Relaxed structures from a DFT study of gaseous OsBr; name: osmium monobromide

They can include metastable forms and fragments. An ion may have rearranged or come apart. Learned potentials proposed many of the starting structures.

The neutral form of OsBr (1 Br and 1 Os atoms, quartet), relaxed in ωB97X-D3(BJ):
2
pbc="F F F"
Os -0.116 -0.322 -1.095
Br 0.116 0.322 1.095

The cation of OsBr (1 Br and 1 Os atoms, charge +1, quintet), relaxed in ωB97X-D3(BJ):
2
pbc="F F F"
Os -0.083 -0.327 -1.079
Br 0.083 0.327 1.079

The anion of OsBr (1 Br and 1 Os atoms, charge -1, quintet), relaxed in ωB97X-D3(BJ):
2
pbc="F F F"
Os -0.107 -0.326 -1.21
Br 0.107 0.326 1.21
